Relaxed point defects in Mn5Co3B32 (P2/m)

Each is one defect in a periodic cell, named by the atoms that it adds and removes. Nearby atoms may have rearranged, and its site needn't be the most stable one. Unless it was free, the lattice is the bulk crystal's, which may come from another functional.

Cu in place of one Mn atom (B192Co18CuMn29, net moment 30.7 μB), relaxed in r2SCAN:
240
Lattice="0.0563 0 -9.204 -0.0844 8.8421 13.806 21.053 17.6842 27.6082" pbc="T T T"
B 0.719 1.474 -6.147
Mn 0.026 0 -4.603
B 2.015 2.949 -3.849
B 1.015 1.474 -3.392
Mn 2.684 4.423 -2.284
B 0.693 1.474 -1.545
B 0.693 4.42 -1.545
B 4.339 4.419 -1.168
B 1.671 2.947 -1.09
B 3.332 2.947 -0.724
Mn -0.001 0 -0.001
Mn -0.001 2.947 -0.001
Co 5.295 5.893 0.015
B 1.991 2.946 0.753
B 1.985 5.894 0.756
B 3.657 5.893 1.133
B 0.987 1.474 1.209
B 0.987 4.42 1.21
B 4.649 4.416 1.608
Mn 2.655 4.424 2.322
Mn 7.947 7.338 2.3
Mn 2.656 7.366 2.318
B 5.959 7.366 2.976
B 0.663 4.422 3.057
B 0.665 7.369 3.057
B 4.314 4.42 3.43
B 4.311 7.371 3.434
B 1.638 2.949 3.51
B 1.641 5.895 3.512
B 6.913 5.898 3.482
B 3.298 2.951 3.878
B 3.305 5.895 3.875
Mn -0.03 2.947 4.601
Mn -0.029 5.895 4.601
Co 5.266 5.896 4.617
Co 5.271 8.84 4.606
B 7.283 8.816 5.264
B 1.957 5.895 5.358
B 1.962 8.843 5.355
B 3.629 5.896 5.735
B 3.636 8.846 5.74
B 8.944 8.816 5.725
B 0.958 4.421 5.812
B 0.959 7.37 5.812
B 6.28 7.369 5.753
B 4.619 4.423 6.214
B 4.621 7.373 6.21
Mn 7.919 7.309 6.902
Mn 2.627 7.366 6.924
Mn 2.625 10.316 6.924
B 5.939 7.369 7.587
B 5.904 10.316 7.616
B 11.198 10.316 7.568
B 0.635 7.368 7.659
B 4.286 7.37 8.032
B 4.266 10.316 8.04
B 1.613 5.895 8.114
B 6.885 5.891 8.084
B 1.609 8.841 8.112
B 6.895 8.817 8.09
B 9.537 10.316 8.071
B 3.277 5.895 8.477
B 3.269 8.838 8.48
B 8.561 8.818 8.547
Mn -0.057 5.894 9.203
Co 5.252 8.849 9.218
Co 5.252 11.783 9.218
Co 10.563 11.793 9.219
B 7.28 8.84 9.919
B 7.28 11.792 9.919
B 12.557 11.788 9.915
B 1.931 8.841 9.957
B 3.604 8.843 10.335
B 3.604 11.789 10.335
B 0.93 7.369 10.414
B 6.245 7.372 10.354
B 8.921 8.821 10.356
B 6.249 10.316 10.371
B 11.539 10.316 10.365
B 8.921 11.81 10.356
B 4.591 7.366 10.816
B 4.589 10.316 10.812
B 9.89 10.316 10.829
Mn 2.599 10.316 11.524
Mn 7.892 10.316 11.503
Mn 13.192 13.265 11.509
B 5.904 10.316 12.187
B 11.195 10.316 12.2
B 5.903 13.265 12.18
B 11.192 13.265 12.195
B 4.256 10.316 12.642
B 9.533 10.316 12.644
B 14.84 13.263 12.638
B 1.587 8.842 12.716
B 6.862 8.822 12.663
B 6.862 11.81 12.663
B 12.16 11.789 12.675
B 9.537 13.26 12.659
B 3.248 8.843 13.082
B 8.508 8.839 13.096
B 8.508 11.793 13.096
B 13.817 11.79 13.089
Co 10.524 8.849 13.81
Co 5.215 11.792 13.81
Co 10.524 11.782 13.81
Co 10.538 14.739 13.81
B 7.227 11.816 14.468
B 12.536 11.793 14.518
B 7.236 14.736 14.515
B 12.53 14.736 14.519
B 6.243 10.316 14.939
B 3.58 11.785 14.944
B 8.888 11.815 14.929
B 8.897 14.74 14.934
B 14.19 14.737 14.926
B 11.529 10.316 14.967
B 6.224 13.262 14.957
B 11.509 13.262 14.975
B 4.587 10.316 15.442
B 9.89 10.316 15.401
B 9.853 13.263 15.428
B 15.148 13.264 15.412
Cu 7.861 10.316 16.105
Mn 7.862 13.323 16.106
Mn 13.164 13.266 16.107
Mn 13.164 16.208 16.111
B 5.883 13.262 16.791
B 11.162 13.259 16.801
B 11.164 16.208 16.797
B 16.465 16.211 16.789
B 14.81 13.263 17.241
B 14.812 16.21 17.24
B 6.839 11.814 17.294
B 12.127 11.785 17.27
B 9.502 13.262 17.26
B 12.133 14.736 17.274
B 17.452 14.738 17.271
B 9.509 16.213 17.261
B 13.784 11.789 17.691
B 8.495 14.736 17.703
B 13.789 14.737 17.69
B 8.505 11.814 17.751
Co 10.509 14.735 18.412
Co 15.804 14.735 18.385
B 7.207 14.737 19.117
B 12.501 14.737 19.121
B 12.508 17.681 19.12
B 17.776 17.685 19.127
B 8.869 14.734 19.536
B 14.162 14.737 19.528
B 14.165 17.683 19.53
B 19.44 17.684 19.491
B 6.188 13.26 19.558
B 11.485 13.261 19.573
B 11.481 16.212 19.577
B 16.771 16.21 19.568
B 9.833 13.266 20.038
B 15.118 13.262 20.014
B 9.825 16.211 20.03
B 15.12 16.21 20.014
Mn 7.835 13.294 20.708
Mn 13.136 16.208 20.709
Mn 18.423 16.211 20.682
Mn 13.14 19.158 20.711
B 11.134 16.214 21.403
B 16.436 16.21 21.392
B 16.436 19.158 21.391
B 14.782 16.211 21.843
B 14.783 19.158 21.843
B 20.094 19.158 21.792
B 12.105 14.738 21.876
B 17.424 14.736 21.873
B 9.474 16.212 21.862
B 12.099 17.689 21.872
B 17.424 17.684 21.872
B 19.096 17.684 22.247
B 8.467 14.738 22.305
B 13.761 14.737 22.292
B 13.756 17.685 22.293
Co 15.776 14.739 22.987
Co 10.478 17.681 23.025
Co 15.776 17.684 22.986
B 12.473 17.686 23.721
B 17.746 17.684 23.729
B 17.746 20.632 23.729
B 14.131 17.684 24.13
B 19.411 17.685 24.093
B 14.131 20.632 24.13
B 19.411 20.631 24.093
B 11.456 16.212 24.175
B 16.742 16.211 24.171
B 16.741 19.158 24.17
B 20.388 19.158 24.548
B 9.805 16.208 24.64
B 15.09 16.211 24.616
B 15.09 19.158 24.615
Mn 18.396 16.211 25.283
Mn 13.108 19.158 25.311
Mn 18.395 19.158 25.283
B 16.408 19.158 25.992
B 16.409 22.105 25.993
B 14.755 19.158 26.445
B 20.068 19.158 26.394
B 20.067 22.105 26.393
B 12.075 17.684 26.481
B 17.397 17.684 26.474
B 17.397 20.631 26.474
B 19.069 17.685 26.849
B 19.069 20.631 26.849
B 13.733 17.684 26.895
Co 15.749 17.683 27.588
Co 15.749 20.633 27.588
B 17.72 20.631 28.331
B 17.72 23.579 28.331
B 14.109 20.633 28.734
B 19.384 20.632 28.695
B 19.384 23.579 28.696
B 16.715 19.158 28.772
B 16.715 22.106 28.772
B 20.361 19.158 29.15
B 20.36 22.105 29.15
B 15.065 19.158 29.219
Mn 18.368 19.158 29.886
Mn 18.367 22.105 29.886
B 16.38 22.106 30.596
B 20.038 22.106 30.996
B 20.039 25.053 30.996
B 17.368 20.631 31.076
B 19.039 20.632 31.451
B 19.039 23.58 31.451
Co 15.719 20.632 32.19
B 17.692 23.579 32.933
B 19.356 23.579 33.298
B 16.686 22.105 33.375
B 20.332 22.105 33.752
B 20.332 25.053 33.752
Mn 18.34 22.105 34.487
B 20.01 25.052 35.598
B 19.011 23.578 36.053
B 20.304 25.053 38.354

Cu in place of one Co atom (B192Co17CuMn30, net moment 30.3 μB), relaxed in r2SCAN:
240
Lattice="0.0563 0 -9.204 -0.0844 8.8421 13.806 21.053 17.6842 27.6082" pbc="T T T"
B 0.721 1.473 -6.144
Mn 0.028 0 -4.602
B 2.012 2.947 -3.843
B 1.014 1.473 -3.389
Mn 2.685 4.422 -2.277
B 0.693 1.474 -1.542
B 0.693 4.421 -1.542
B 4.337 4.421 -1.162
B 1.669 2.948 -1.087
B 3.332 2.947 -0.722
Mn 0 0 0
Mn 0 2.947 0
Co 5.302 5.892 0.027
B 1.985 2.947 0.758
B 1.984 5.895 0.759
B 3.655 5.894 1.136
B 0.986 1.474 1.213
B 0.986 4.421 1.213
B 4.644 4.42 1.617
Mn 2.656 4.42 2.325
Mn 2.656 7.368 2.324
Mn 7.946 7.366 2.299
B 5.959 7.368 2.993
B 0.665 4.421 3.06
B 0.665 7.368 3.06
B 4.309 4.421 3.44
B 4.309 7.368 3.439
B 1.641 2.947 3.515
B 1.641 5.894 3.515
B 6.919 5.897 3.482
B 3.305 2.947 3.88
B 3.304 5.895 3.88
Mn -0.028 2.948 4.602
Mn -0.028 5.895 4.602
Co 5.276 5.892 4.624
Co 5.271 8.842 4.623
B 7.307 8.842 5.309
B 1.957 5.895 5.36
B 1.957 8.842 5.361
B 3.629 5.896 5.737
B 3.628 8.842 5.738
B 0.958 4.421 5.815
B 0.958 7.368 5.815
B 6.274 7.373 5.765
B 8.963 8.842 5.767
B 4.616 4.422 6.219
B 4.619 7.369 6.219
Mn 2.628 7.369 6.926
Mn 7.913 7.355 6.914
Mn 2.628 10.316 6.926
B 5.932 7.37 7.594
B 5.932 10.314 7.594
B 11.215 10.316 7.599
B 0.637 7.369 7.662
B 4.283 7.368 8.041
B 4.283 10.316 8.041
B 1.613 5.895 8.117
B 6.887 5.895 8.085
B 1.614 8.842 8.117
B 6.889 8.842 8.079
B 9.563 10.33 8.059
B 3.277 5.895 8.482
B 3.277 8.842 8.482
B 8.546 8.842 8.497
Mn -0.056 5.895 9.204
Co 5.247 8.842 9.226
Co 10.555 8.842 9.202
Co 5.246 11.792 9.231
B 7.261 8.842 9.921
B 7.263 11.793 9.922
B 12.561 11.794 9.903
B 1.929 8.842 9.962
B 3.6 8.842 10.339
B 8.919 8.842 10.33
B 11.546 10.33 10.345
B 3.598 11.79 10.34
B 8.918 11.792 10.336
B 0.929 7.369 10.417
B 6.243 7.368 10.367
B 6.243 10.316 10.367
B 4.589 7.368 10.82
B 4.589 10.316 10.82
B 9.894 10.316 10.805
Mn 2.6 10.316 11.528
Mn 7.89 10.318 11.503
Mn 13.194 13.26 11.501
B 11.198 10.326 12.14
B 5.903 10.317 12.197
B 5.905 13.263 12.201
B 11.194 13.262 12.189
B 4.253 10.316 12.643
B 9.535 10.337 12.619
B 9.537 13.261 12.644
B 14.84 13.261 12.634
B 1.585 8.842 12.719
B 6.855 8.842 12.682
B 6.863 11.788 12.686
B 12.16 11.789 12.66
B 3.248 8.842 13.084
B 8.497 8.842 13.089
B 8.524 11.788 13.097
B 13.815 11.786 13.084
Cu 10.527 8.842 13.804
Co 5.219 11.792 13.828
Co 10.527 11.788 13.804
Co 10.527 14.719 13.804
B 7.238 11.786 14.524
B 12.529 11.788 14.511
B 7.235 14.733 14.524
B 12.533 14.732 14.505
B 3.573 11.788 14.941
B 8.893 11.789 14.948
B 8.889 14.734 14.938
B 14.194 14.737 14.921
B 6.217 10.311 14.969
B 11.518 10.337 14.989
B 6.213 13.261 14.974
B 11.516 13.261 14.964
B 4.563 10.315 15.424
B 9.859 13.262 15.419
B 15.148 13.263 15.407
B 9.855 10.326 15.468
Mn 7.856 10.329 16.118
Mn 7.859 13.26 16.108
Mn 13.166 13.266 16.103
Mn 13.168 16.197 16.093
B 11.169 16.2 16.742
B 5.877 13.264 16.803
B 11.166 13.264 16.791
B 16.462 16.211 16.787
B 9.509 13.266 17.246
B 14.811 13.266 17.236
B 9.507 16.189 17.221
B 14.808 16.215 17.241
B 6.831 11.789 17.289
B 12.135 11.792 17.272
B 12.132 14.738 17.262
B 17.452 14.738 17.269
B 8.492 11.794 17.705
B 13.79 11.793 17.686
B 8.496 14.738 17.699
B 13.787 14.741 17.686
Co 10.498 11.807 18.406
Co 10.498 14.739 18.406
Co 15.806 14.734 18.382
B 7.21 14.741 19.126
B 12.501 14.738 19.113
B 12.528 17.684 19.121
B 17.777 17.684 19.126
B 14.162 14.739 19.524
B 14.17 17.684 19.528
B 19.44 17.684 19.491
B 6.185 13.266 19.576
B 11.488 13.266 19.566
B 8.865 14.738 19.55
B 11.49 16.189 19.591
B 16.772 16.21 19.567
B 9.831 13.264 20.021
B 15.119 13.264 20.009
B 15.122 16.21 20.014
B 9.827 16.2 20.07
Mn 7.831 13.266 20.71
Mn 13.135 16.208 20.707
Mn 18.425 16.21 20.682
B 11.131 16.211 21.406
B 16.436 16.21 21.39
B 16.436 19.158 21.39
B 14.782 16.21 21.844
B 14.782 19.159 21.844
B 20.096 19.158 21.793
B 12.107 14.734 21.874
B 17.427 14.736 21.871
B 9.479 16.196 21.865
B 12.106 17.684 21.88
B 17.425 17.684 21.871
B 19.096 17.684 22.248
B 8.464 14.732 22.307
B 13.762 14.733 22.288
B 13.763 17.684 22.289
Co 15.779 14.734 22.979
Co 15.778 17.684 22.984
B 12.479 17.684 23.713
B 17.748 17.684 23.728
B 17.748 20.631 23.728
B 14.135 17.684 24.131
B 19.411 17.684 24.094
B 14.138 20.631 24.125
B 19.412 20.631 24.093
B 11.462 16.196 24.151
B 16.742 16.21 24.169
B 16.742 19.158 24.169
B 20.388 19.158 24.548
B 9.81 16.211 24.611
B 15.092 16.212 24.616
B 15.092 19.156 24.616
Mn 18.397 16.211 25.284
Mn 13.112 19.171 25.297
Mn 18.397 19.158 25.284
B 16.406 19.157 25.991
B 16.409 22.104 25.991
B 12.062 17.684 26.443
B 14.751 19.153 26.445
B 20.067 19.158 26.395
B 20.067 22.105 26.395
B 17.397 17.684 26.472
B 17.396 20.63 26.473
B 19.068 17.684 26.85
B 19.068 20.631 26.85
B 13.718 17.684 26.901
Co 15.754 17.684 27.587
Co 15.749 20.634 27.586
B 17.721 20.631 28.33
B 17.72 23.58 28.33
B 14.106 20.63 28.728
B 19.384 20.632 28.695
B 19.384 23.579 28.695
B 16.716 19.158 28.771
B 16.716 22.105 28.77
B 15.066 19.159 29.218
B 20.36 19.158 29.15
B 20.36 22.105 29.15
Mn 13.079 19.161 29.911
Mn 18.369 19.158 29.886
Mn 18.368 22.106 29.886
B 16.381 22.106 30.593
B 20.039 22.106 30.997
B 20.039 25.053 30.997
B 17.37 20.632 31.075
B 19.041 20.632 31.451
B 19.04 23.579 31.452
Co 15.723 20.634 32.183
B 17.693 23.579 32.932
B 19.356 23.579 33.297
B 16.687 22.105 33.372
B 20.332 22.105 33.752
B 20.332 25.053 33.752
Mn 18.34 22.105 34.488
B 20.011 25.053 35.599
B 19.013 23.579 36.053
B 20.304 25.053 38.354

Cu in place of one B atom (B191Co18CuMn30, net moment 30.8 μB), relaxed in r2SCAN:
240
Lattice="0.0563 0 -9.204 -0.0844 8.8421 13.806 21.053 17.6842 27.6082" pbc="T T T"
B 0.728 1.474 -6.142
Mn 0.034 2.948 -4.598
B 2.016 2.947 -3.841
B 1.018 1.473 -3.387
Mn 2.687 4.421 -2.275
B 0.697 1.474 -1.54
B 0.697 4.421 -1.539
B 4.338 4.421 -1.16
B 1.672 2.947 -1.086
B 3.333 2.948 -0.718
Mn 0.005 2.947 0.004
Mn 0.005 5.894 0.004
Co 5.303 5.895 0.022
B 1.989 2.948 0.76
B 1.988 5.895 0.761
B 3.658 5.895 1.138
B 0.991 1.474 1.215
B 0.991 4.42 1.215
B 4.644 4.421 1.619
Mn 2.658 4.421 2.327
Mn 2.658 7.368 2.328
Mn 7.938 7.364 2.304
B 5.957 7.368 2.995
B 0.669 4.421 3.063
B 0.669 7.369 3.062
B 4.31 4.421 3.442
B 4.309 7.368 3.443
B 1.645 2.948 3.517
B 1.644 5.895 3.516
B 6.913 5.892 3.479
B 3.306 2.947 3.883
B 3.305 5.894 3.884
Mn -0.023 5.895 4.606
Co 5.274 5.894 4.623
Mn -0.024 8.842 4.606
Co 5.273 8.842 4.624
B 7.285 8.842 5.319
B 1.96 5.895 5.362
B 1.959 8.842 5.362
B 3.63 5.895 5.74
B 3.629 8.842 5.741
B 8.94 8.842 5.733
B 0.963 4.422 5.817
B 0.963 7.368 5.817
B 6.266 7.368 5.767
B 4.616 4.421 6.222
B 4.615 7.368 6.221
Mn 2.631 7.368 6.929
Mn 7.91 7.366 6.901
Mn 2.631 10.316 6.929
B 5.931 7.369 7.595
B 5.931 10.315 7.595
B 11.212 10.336 7.562
B 0.643 7.368 7.665
B 4.282 7.369 8.044
B 4.282 10.316 8.044
B 9.559 10.316 8.038
B 1.616 5.894 8.119
B 6.886 5.896 8.079
B 1.617 8.842 8.118
B 6.887 8.842 8.081
B 3.278 5.895 8.485
B 3.278 8.842 8.485
B 8.545 8.842 8.493
Mn -0.047 8.842 9.206
Co 5.246 8.842 9.226
Co 10.511 8.842 9.239
Co 5.247 11.789 9.226
Co 10.55 11.781 9.198
B 7.251 8.842 9.922
B 7.258 11.79 9.919
B 12.555 11.776 9.905
B 1.932 8.842 9.964
B 3.601 8.842 10.342
B 3.601 11.79 10.342
B 8.912 11.789 10.334
B 0.934 7.369 10.419
B 6.236 7.367 10.371
B 8.894 8.842 10.35
B 6.236 10.317 10.371
B 11.522 10.314 10.388
B 4.586 7.369 10.824
B 4.586 10.316 10.824
B 9.87 10.318 10.822
Mn 2.602 10.316 11.532
Mn 7.882 10.32 11.508
B 5.901 10.317 12.199
B 11.182 10.323 12.208
B 5.902 13.265 12.196
B 11.189 13.26 12.178
B 4.253 10.316 12.647
B 9.526 10.318 12.649
B 9.535 13.27 12.635
B 14.839 13.26 12.626
B 1.587 8.842 12.721
B 6.856 8.842 12.684
B 6.856 11.793 12.683
B 12.156 11.8 12.669
B 3.249 8.842 13.088
B 8.513 8.842 13.096
B 8.514 11.794 13.093
B 13.816 11.805 13.07
Co 10.519 8.842 13.803
Co 5.218 11.79 13.827
Co 10.514 11.804 13.789
Co 15.845 14.716 13.786
B 7.228 11.791 14.522
B 12.527 11.812 14.486
B 7.23 14.737 14.521
B 12.527 14.75 14.507
B 11.492 10.328 14.947
B 3.574 11.79 14.945
B 8.884 11.792 14.932
B 8.884 14.737 14.936
B 14.188 14.74 14.919
B 6.21 10.316 14.971
B 6.21 13.263 14.971
B 11.508 13.274 14.952
B 4.559 10.316 15.425
B 9.844 10.322 15.412
B 9.855 13.265 15.41
B 15.15 13.272 15.402
Mn 7.854 10.319 16.106
Mn 7.857 13.263 16.105
Mn 13.161 13.265 16.09
Mn 13.157 16.199 16.129
B 5.874 13.261 16.799
B 11.161 13.266 16.78
B 11.154 16.203 16.81
B 16.474 16.205 16.795
B 9.507 13.256 17.237
B 14.81 13.267 17.228
B 14.815 16.21 17.239
B 6.83 11.789 17.283
B 12.122 11.797 17.254
B 12.128 14.727 17.271
B 17.463 14.736 17.275
B 9.498 16.208 17.251
B 8.488 11.788 17.694
B 13.783 11.78 17.679
B 8.486 14.733 17.695
B 13.788 14.721 17.672
Co 10.485 14.722 18.391
Co 15.816 14.737 18.378
B 7.2 14.735 19.124
B 12.499 14.714 19.088
B 12.507 17.684 19.111
B 17.786 17.684 19.128
B 8.856 14.735 19.534
B 14.165 14.712 19.498
B 11.463 16.199 19.549
B 19.448 17.684 19.497
B 6.182 13.263 19.573
B 11.48 13.252 19.554
B 16.783 16.212 19.561
B 14.153 17.684 19.567
B 9.826 13.261 20.012
B 15.122 13.254 20.004
B 9.816 16.205 20.014
B 15.122 16.192 19.989
Mn 13.114 16.114 20.611
Mn 7.829 13.263 20.707
Mn 13.133 13.262 20.693
Mn 18.433 16.207 20.685
B 11.128 16.19 21.368
B 16.469 16.203 21.405
B 16.469 19.165 21.405
B 14.838 16.098 21.775
B 9.475 16.211 21.844
B 11.975 17.684 21.809
B 20.105 19.159 21.796
B 14.838 19.27 21.775
B 12.094 14.729 21.856
B 17.441 14.727 21.882
B 17.45 17.684 21.88
B 19.122 17.684 22.243
B 8.46 14.738 22.296
B 13.755 14.746 22.281
Cu 13.772 17.684 22.286
Co 10.465 14.745 23.004
Co 15.892 17.684 23.044
B 17.769 17.684 23.744
B 17.759 20.635 23.735
B 12.399 17.684 23.817
B 19.42 17.684 24.099
B 14.132 20.628 24.123
B 19.422 20.632 24.102
B 11.438 16.212 24.194
B 16.752 16.2 24.182
B 14.122 17.684 24.191
B 16.752 19.168 24.182
B 9.785 16.208 24.628
B 15.095 16.21 24.607
B 15.095 19.158 24.607
B 20.394 19.157 24.555
Mn 18.406 16.206 25.292
Mn 13.101 19.17 25.333
Mn 18.406 19.162 25.292
B 16.417 19.163 25.999
B 16.413 22.1 25.996
B 14.759 19.158 26.443
B 20.073 19.157 26.402
B 20.074 22.105 26.4
B 12.077 17.684 26.496
B 17.396 17.684 26.477
B 17.407 20.632 26.479
B 13.735 17.684 26.894
B 19.071 17.684 26.858
B 19.076 20.633 26.856
Co 15.742 17.684 27.605
Co 15.76 20.632 27.582
B 17.728 20.633 28.333
B 17.731 23.576 28.337
B 19.39 20.633 28.7
B 14.109 20.656 28.702
B 19.394 23.578 28.704
B 16.727 19.157 28.765
B 16.723 22.1 28.777
B 15.065 19.176 29.193
B 20.367 19.159 29.154
B 20.367 22.104 29.156
Mn 13.058 19.255 29.815
Mn 18.377 19.161 29.889
Mn 18.375 22.106 29.889
B 16.385 22.11 30.598
B 20.046 22.106 31.002
B 20.045 25.054 31.004
B 17.385 20.641 31.086
B 19.053 20.633 31.457
B 19.048 23.578 31.458
Co 15.732 20.653 32.194
B 17.7 23.578 32.935
B 19.362 23.578 33.302
B 16.695 22.11 33.379
B 20.339 22.106 33.758
B 20.339 25.052 33.756
Mn 18.347 22.104 34.491
B 20.02 25.051 35.602
B 19.025 23.578 36.059
B 20.31 25.053 38.361
